Relaxed structures: Pna21 MgGeN2(010) on P21/m HfSe3(001)

2 cells of MgGeN2(010) on 3 of HfSe3(001), with [001] along [100]; the film is strained by +4.2% and +1.7% in the plane and −1.8% along its normal. The learned potential PET-MAD placed the film on the substrate, for up to three pairs of terminations. DFT then relaxed up to 6 Å on each side of the interface, with the rest of the substrate held and the rest of the film rigid, and the same atoms of each slab alone.

The interface (24 Ge, 18 Hf, 24 Mg, 48 N and 54 Se atoms), relaxed in r2SCAN+rVV10:
168
Lattice="0 5.3766 0 -11.1691 0 0 0 0 60.48" pbc="T T F"
Se -10.237 5.163 7.335
Se -6.514 5.163 7.335
Se -2.791 5.163 7.335
Se -10.245 2.143 7.356
Se -6.521 2.143 7.356
Se -2.799 2.143 7.356
Hf -8.38 0.96 8.956
Hf -4.656 0.96 8.956
Hf -0.933 0.96 8.956
Se -8.377 3.65 9.946
Se -4.654 3.65 9.946
Se -0.93 3.65 9.946
Se -10.239 0.956 10.926
Se -6.516 0.956 10.926
Se -2.793 0.956 10.926
Hf -10.238 3.645 11.913
Hf -6.515 3.645 11.913
Hf -2.792 3.645 11.913
Se -8.377 2.452 13.511
Se -4.654 2.452 13.511
Se -0.931 2.452 13.511
Se -8.377 4.816 13.543
Se -4.654 4.816 13.543
Se -0.931 4.816 13.543
Se -10.238 1.014 16.753
Se -6.515 1.014 16.753
Se -2.792 1.014 16.753
Se -10.238 3.378 16.785
Se -6.515 3.378 16.785
Se -2.792 3.378 16.785
Hf -8.377 2.184 18.383
Hf -4.654 2.184 18.383
Hf -0.931 2.184 18.383
Se -8.377 4.875 19.362
Se -4.654 4.875 19.362
Se -0.931 4.875 19.362
Se -10.238 2.185 20.349
Se -6.515 2.185 20.349
Se -2.792 2.185 20.349
Hf -10.238 4.876 21.328
Hf -6.515 4.876 21.328
Hf -2.792 4.876 21.328
Se -8.377 3.683 22.926
Se -4.654 3.683 22.926
Se -0.931 3.683 22.926
Se -8.377 0.67 22.958
Se -4.654 0.67 22.958
Se -0.931 0.67 22.958
Se -10.238 2.244 26.169
Se -6.515 2.244 26.169
Se -2.792 2.244 26.169
Se -10.238 4.609 26.201
Se -6.515 4.609 26.201
Se -2.792 4.609 26.201
Hf -8.377 3.415 27.798
Hf -4.654 3.415 27.798
Hf -0.931 3.415 27.798
Se -8.361 0.742 28.766
Se -4.656 0.719 28.791
Se -0.946 0.717 28.767
Se -10.236 3.421 29.752
Se -6.514 3.423 29.772
Se -2.797 3.417 29.775
Hf -10.232 0.738 30.71
Hf -6.522 0.743 30.761
Hf -2.794 0.713 30.753
Se -0.939 1.98 32.188
Se -4.622 1.981 32.266
Se -8.395 4.897 32.284
Se -8.398 1.879 32.411
Se -0.872 4.992 32.451
Se -4.716 5.01 32.563
N -6.067 2.726 35.177
N -0.501 2.724 35.211
Mg -6.02 4.743 35.275
Mg -0.486 4.742 35.304
N -7.875 0.258 35.473
N -2.333 0.269 35.475
Ge -7.617 2.038 35.581
Ge -2.048 2.037 35.623
Mg -10.583 2.122 36.835
Mg -5.013 2.127 36.83
N -8.696 2.922 36.777
N -3.126 2.931 36.801
Ge -8.723 4.813 36.891
Ge -3.156 4.822 36.908
N -10.52 5.357 36.987
N -4.945 5.362 36.999
N -7.74 5.35 38.418
N -2.149 5.355 38.419
Ge -5.942 4.79 38.503
Ge -0.349 4.791 38.5
Mg -7.825 2.132 38.553
Mg -2.237 2.135 38.564
N -5.873 2.897 38.623
N -0.283 2.898 38.622
N -10.77 0.213 40.015
N -5.186 0.212 40.016
Ge -10.709 2.105 40.137
Ge -5.124 2.105 40.137
Mg -8.825 4.82 40.122
Mg -3.241 4.82 40.122
N -8.908 2.664 40.242
N -3.324 2.664 40.242
N -6.116 2.664 41.642
N -0.532 2.664 41.642
Ge -7.918 2.105 41.748
Ge -2.333 2.105 41.748
Mg -6.032 4.821 41.764
Mg -0.448 4.821 41.764
N -7.991 0.216 41.863
N -2.407 0.216 41.863
N -8.681 2.898 43.257
N -3.096 2.898 43.257
Mg -10.626 2.126 43.366
Mg -5.041 2.126 43.366
Ge -8.731 4.788 43.374
Ge -3.147 4.788 43.374
N -10.524 5.342 43.489
N -4.94 5.342 43.489
N -7.733 5.342 44.875
N -2.148 5.342 44.875
Mg -7.833 2.127 44.997
Mg -2.249 2.127 44.997
Ge -5.939 4.787 44.989
Ge -0.355 4.787 44.989
N -5.888 2.898 45.105
N -0.304 2.898 45.105
N -10.784 0.215 46.501
N -5.199 0.215 46.501
Ge -10.709 2.105 46.615
Ge -5.124 2.105 46.615
Mg -8.825 4.82 46.6
Mg -3.241 4.82 46.6
N -8.908 2.664 46.72
N -3.324 2.664 46.72
N -6.116 2.664 48.119
N -0.532 2.664 48.119
Ge -7.918 2.105 48.226
Ge -2.333 2.105 48.226
Mg -6.032 4.821 48.242
Mg -0.448 4.821 48.242
N -7.991 0.216 48.341
N -2.407 0.216 48.341
N -8.666 2.901 49.738
N -3.082 2.901 49.738
Mg -10.618 2.135 49.797
Mg -5.034 2.135 49.797
Ge -8.732 4.789 49.85
Ge -3.147 4.789 49.85
N -10.531 5.351 49.955
N -4.947 5.351 49.955
N -7.739 5.349 51.364
N -2.155 5.349 51.364
Mg -7.796 2.121 51.533
Mg -2.212 2.121 51.533
Ge -5.948 4.816 51.468
Ge -0.364 4.816 51.468
N -5.908 2.925 51.58
N -0.324 2.925 51.58
Ge -10.416 2.029 52.764
Ge -4.832 2.029 52.764
N -10.71 0.26 52.912
N -5.126 0.26 52.912
Mg -8.882 4.713 53.015
Mg -3.297 4.713 53.015
N -8.875 2.716 53.183
N -3.29 2.716 53.183

The strained slab of Pna21 MgGeN2(010) alone (24 Ge, 24 Mg and 48 N atoms), relaxed in r2SCAN+rVV10:
96
Lattice="0 5.3766 0 -11.1691 0 0 0 0 32" pbc="T T F"
N -6.079 2.728 6.998
N -0.495 2.728 6.998
Mg -6.077 4.731 7.155
Mg -0.492 4.731 7.155
N -7.91 0.266 7.278
N -2.325 0.266 7.278
Ge -7.624 2.04 7.413
Ge -2.039 2.04 7.413
Mg -10.593 2.128 8.644
Mg -5.009 2.128 8.644
N -8.704 2.929 8.605
N -3.12 2.929 8.605
Ge -8.736 4.821 8.714
Ge -3.152 4.821 8.714
N -10.529 5.361 8.818
N -4.945 5.361 8.818
N -7.74 5.357 10.234
N -2.155 5.357 10.234
Ge -5.941 4.794 10.328
Ge -0.356 4.794 10.328
Mg -7.827 2.14 10.376
Mg -2.243 2.14 10.376
N -5.872 2.902 10.442
N -0.288 2.902 10.442
N -10.773 0.219 11.838
N -5.189 0.219 11.838
Mg -8.828 4.826 11.942
Mg -3.243 4.826 11.942
Ge -10.712 2.111 11.957
Ge -5.127 2.111 11.957
N -8.911 2.67 12.062
N -3.326 2.67 12.062
N -6.119 2.67 13.461
N -0.534 2.67 13.461
Ge -7.92 2.111 13.568
Ge -2.336 2.111 13.568
Mg -6.035 4.827 13.584
Mg -0.45 4.827 13.584
N -7.994 0.222 13.683
N -2.409 0.222 13.683
N -8.684 2.904 15.077
N -3.099 2.904 15.077
Mg -10.629 2.132 15.186
Mg -5.044 2.132 15.186
Ge -8.734 4.794 15.194
Ge -3.149 4.794 15.194
N -10.527 5.348 15.309
N -4.942 5.348 15.309
N -7.735 5.348 16.695
N -2.151 5.348 16.695
Mg -7.836 2.133 16.817
Mg -2.251 2.133 16.817
Ge -5.942 4.793 16.809
Ge -0.357 4.793 16.809
N -5.891 2.904 16.925
N -0.306 2.904 16.925
N -10.786 0.221 18.321
N -5.202 0.221 18.321
Ge -10.712 2.111 18.435
Ge -5.127 2.111 18.435
Mg -8.828 4.826 18.42
Mg -3.243 4.826 18.42
N -8.911 2.67 18.54
N -3.326 2.67 18.54
N -6.119 2.67 19.939
N -0.534 2.67 19.939
Ge -7.92 2.111 20.046
Ge -2.336 2.111 20.046
Mg -6.035 4.827 20.062
Mg -0.45 4.827 20.062
N -7.994 0.222 20.161
N -2.409 0.222 20.161
Mg -10.621 2.141 21.617
Mg -5.036 2.141 21.617
N -8.669 2.906 21.558
N -3.084 2.906 21.558
Ge -8.734 4.795 21.67
Ge -3.15 4.795 21.67
N -10.534 5.357 21.775
N -4.949 5.357 21.775
N -7.742 5.355 23.184
N -2.157 5.355 23.184
Ge -5.951 4.822 23.288
Ge -0.366 4.822 23.288
Mg -7.799 2.127 23.353
Mg -2.214 2.127 23.353
N -5.911 2.931 23.4
N -0.326 2.931 23.4
Ge -10.419 2.034 24.584
Ge -4.834 2.034 24.584
N -10.713 0.266 24.732
N -5.128 0.266 24.732
Mg -8.884 4.719 24.835
Mg -3.3 4.719 24.835
N -8.877 2.722 25.003
N -3.293 2.722 25.003

The interface (24 Ge, 18 Hf, 24 Mg, 48 N and 54 Se atoms), relaxed in r2SCAN+rVV10:
168
Lattice="0 5.3766 0 -11.1691 0 0 0 0 60.48" pbc="T T F"
Se -10.245 2.143 7.41
Se -6.521 2.143 7.41
Se -2.799 2.143 7.41
Se -10.237 5.163 7.389
Se -6.514 5.163 7.389
Se -2.791 5.163 7.389
Hf -8.38 0.96 9.01
Hf -4.656 0.96 9.01
Hf -0.933 0.96 9.01
Se -8.377 3.65 10
Se -4.654 3.65 10
Se -0.93 3.65 10
Se -10.239 0.956 10.98
Se -6.516 0.956 10.98
Se -2.793 0.956 10.98
Hf -10.238 3.645 11.967
Hf -6.515 3.645 11.967
Hf -2.792 3.645 11.967
Se -8.377 2.452 13.565
Se -4.654 2.452 13.565
Se -0.931 2.452 13.565
Se -8.377 4.816 13.597
Se -4.654 4.816 13.597
Se -0.931 4.816 13.597
Se -10.238 1.014 16.807
Se -6.515 1.014 16.807
Se -2.792 1.014 16.807
Se -10.238 3.378 16.84
Se -6.515 3.378 16.84
Se -2.792 3.378 16.84
Hf -8.377 2.184 18.437
Hf -4.654 2.184 18.437
Hf -0.931 2.184 18.437
Se -8.377 4.875 19.416
Se -4.654 4.875 19.416
Se -0.931 4.875 19.416
Se -10.238 2.185 20.404
Se -6.515 2.185 20.404
Se -2.792 2.185 20.404
Hf -10.238 4.876 21.382
Hf -6.515 4.876 21.382
Hf -2.792 4.876 21.382
Se -8.377 0.67 23.012
Se -4.654 0.67 23.012
Se -0.931 0.67 23.012
Se -8.377 3.683 22.98
Se -4.654 3.683 22.98
Se -0.931 3.683 22.98
Se -10.238 2.244 26.223
Se -6.515 2.244 26.223
Se -2.792 2.244 26.223
Se -10.238 4.609 26.255
Se -6.515 4.609 26.255
Se -2.792 4.609 26.255
Hf -8.377 3.415 27.852
Hf -4.654 3.415 27.852
Hf -0.931 3.415 27.852
Se -8.393 0.712 28.813
Se -4.638 0.739 28.824
Se -0.928 0.741 28.843
Se -10.239 3.418 29.823
Se -6.518 3.412 29.804
Se -2.786 3.417 29.827
Hf -10.228 0.73 30.812
Hf -6.531 0.714 30.761
Hf -2.786 0.744 30.804
Se -8.357 2.003 32.245
Se -4.64 4.871 32.279
Se -0.948 4.874 32.341
Se -4.722 1.858 32.457
Se -0.878 1.854 32.579
Se -8.36 5.027 32.551
N -8.784 2.697 35.219
N -3.138 2.728 35.228
Mg -10.613 1.884 35.314
Mg -4.958 1.893 35.34
N -10.56 5.229 35.474
N -4.955 5.239 35.497
Ge -8.948 4.397 35.557
Ge -3.343 4.407 35.606
N -7.775 5.195 36.752
N -2.178 5.218 36.784
Mg -7.878 1.927 36.856
Mg -2.275 1.943 36.882
Ge -6.001 4.601 36.896
Ge -0.405 4.606 36.9
N -5.94 2.713 37.001
N -0.351 2.72 37.014
N -10.829 0.029 38.427
N -5.256 0.027 38.425
Ge -10.753 1.921 38.524
Ge -5.177 1.92 38.522
Mg -8.877 4.639 38.537
Mg -3.3 4.643 38.549
N -8.952 2.482 38.636
N -3.377 2.484 38.639
N -6.169 2.488 40.024
N -0.584 2.487 40.025
Ge -7.964 1.926 40.14
Ge -2.379 1.926 40.14
Mg -6.079 4.642 40.156
Mg -0.494 4.642 40.156
N -8.037 0.038 40.254
N -2.453 0.038 40.254
N -8.727 2.72 41.648
N -3.143 2.72 41.648
Mg -10.672 1.948 41.757
Mg -5.088 1.948 41.757
Ge -8.777 4.61 41.766
Ge -3.193 4.61 41.766
N -10.571 5.163 41.881
N -4.986 5.163 41.881
N -7.779 5.164 43.267
N -2.194 5.164 43.267
Mg -7.879 1.948 43.389
Mg -2.295 1.948 43.389
Ge -5.985 4.609 43.381
Ge -0.401 4.609 43.381
N -5.935 2.719 43.496
N -0.35 2.719 43.496
N -10.83 0.037 44.892
N -5.245 0.037 44.892
Ge -10.755 1.926 45.006
Ge -5.171 1.926 45.006
Mg -8.871 4.642 44.991
Mg -3.287 4.642 44.991
N -8.954 2.485 45.111
N -3.37 2.485 45.111
N -6.162 2.485 46.511
N -0.578 2.485 46.511
Ge -7.964 1.926 46.617
Ge -2.379 1.926 46.617
Mg -6.079 4.642 46.633
Mg -0.494 4.642 46.633
N -8.037 0.038 46.732
N -2.453 0.038 46.732
N -8.727 2.72 48.126
N -3.143 2.72 48.126
Mg -10.672 1.948 48.235
Mg -5.088 1.948 48.235
Ge -8.777 4.61 48.244
Ge -3.193 4.61 48.244
N -10.571 5.163 48.358
N -4.986 5.163 48.358
N -7.785 5.161 49.747
N -2.2 5.161 49.747
Mg -7.867 1.949 49.828
Mg -2.283 1.949 49.828
Ge -5.984 4.602 49.854
Ge -0.399 4.602 49.854
N -5.912 2.711 49.969
N -0.328 2.711 49.969
N -10.818 0.023 51.376
N -5.233 0.023 51.376
Ge -10.747 1.909 51.497
Ge -5.162 1.909 51.497
Mg -8.886 4.613 51.516
Mg -3.301 4.613 51.516
N -8.966 2.5 51.616
N -3.382 2.5 51.616
Ge -7.793 1.687 52.79
Ge -2.209 1.687 52.79
N -6.191 2.525 52.921
N -0.606 2.525 52.921
Mg -6.208 4.549 53.024
Mg -0.623 4.549 53.024
N -8.007 0.013 53.18
N -2.422 0.013 53.18

The strained slab of Pna21 MgGeN2(010) alone (24 Ge, 24 Mg and 48 N atoms), relaxed in r2SCAN+rVV10:
96
Lattice="0 5.3766 0 -11.1691 0 0 0 0 32" pbc="T T F"
N -8.741 2.711 7.006
N -3.156 2.711 7.006
Mg -10.546 1.876 7.159
Mg -4.961 1.877 7.159
N -10.547 5.231 7.285
N -4.962 5.231 7.285
Ge -8.941 4.39 7.391
Ge -3.357 4.39 7.391
N -7.769 5.2 8.576
N -2.185 5.2 8.576
Mg -7.859 1.935 8.666
Mg -2.275 1.935 8.666
Ge -5.993 4.604 8.701
Ge -0.408 4.604 8.701
N -5.928 2.716 8.817
N -0.344 2.716 8.817
N -10.831 0.027 10.233
N -5.247 0.027 10.233
Ge -10.753 1.92 10.335
Ge -5.169 1.92 10.335
N -8.951 2.481 10.443
N -3.366 2.481 10.443
Mg -8.876 4.642 10.352
Mg -3.291 4.642 10.352
N -6.163 2.489 11.835
N -0.579 2.489 11.835
Ge -7.958 1.928 11.948
Ge -2.374 1.928 11.948
Mg -6.073 4.644 11.964
Mg -0.489 4.644 11.964
N -8.032 0.04 12.063
N -2.447 0.04 12.063
N -8.722 2.721 13.456
N -3.137 2.721 13.456
Mg -10.667 1.949 13.565
Mg -5.082 1.949 13.565
Ge -8.772 4.611 13.574
Ge -3.188 4.611 13.574
N -10.565 5.165 13.689
N -4.981 5.165 13.689
N -7.774 5.165 15.075
N -2.189 5.165 15.075
Mg -7.874 1.95 15.197
Mg -2.289 1.95 15.197
Ge -5.98 4.61 15.189
Ge -0.396 4.61 15.189
N -5.929 2.721 15.305
N -0.345 2.721 15.305
N -10.824 0.039 16.701
N -5.24 0.039 16.701
Ge -10.75 1.928 16.814
Ge -5.165 1.928 16.814
Mg -8.866 4.644 16.799
Mg -3.282 4.644 16.799
N -8.949 2.487 16.92
N -3.364 2.487 16.92
N -6.157 2.487 18.319
N -0.572 2.487 18.319
Ge -7.958 1.928 18.426
Ge -2.374 1.928 18.426
Mg -6.073 4.644 18.442
Mg -0.489 4.644 18.442
N -8.032 0.04 18.54
N -2.447 0.04 18.54
N -8.722 2.721 19.934
N -3.137 2.721 19.934
Mg -10.667 1.949 20.043
Mg -5.082 1.949 20.043
Ge -8.772 4.611 20.052
Ge -3.188 4.611 20.052
N -10.565 5.165 20.167
N -4.981 5.165 20.167
Mg -7.862 1.951 21.636
Mg -2.277 1.951 21.636
N -7.78 5.163 21.555
N -2.195 5.163 21.555
Ge -5.978 4.604 21.662
Ge -0.394 4.604 21.662
N -5.907 2.712 21.777
N -0.322 2.712 21.777
N -10.812 0.025 23.184
N -5.228 0.025 23.184
Ge -10.741 1.91 23.305
Ge -5.157 1.91 23.305
Mg -8.88 4.615 23.324
Mg -3.296 4.615 23.324
N -8.961 2.502 23.425
N -3.377 2.502 23.425
Ge -7.788 1.689 24.598
Ge -2.204 1.689 24.598
N -6.186 2.527 24.73
N -0.601 2.527 24.73
Mg -6.202 4.551 24.833
Mg -0.618 4.551 24.833
N -8.002 0.015 24.988
N -2.417 0.015 24.988
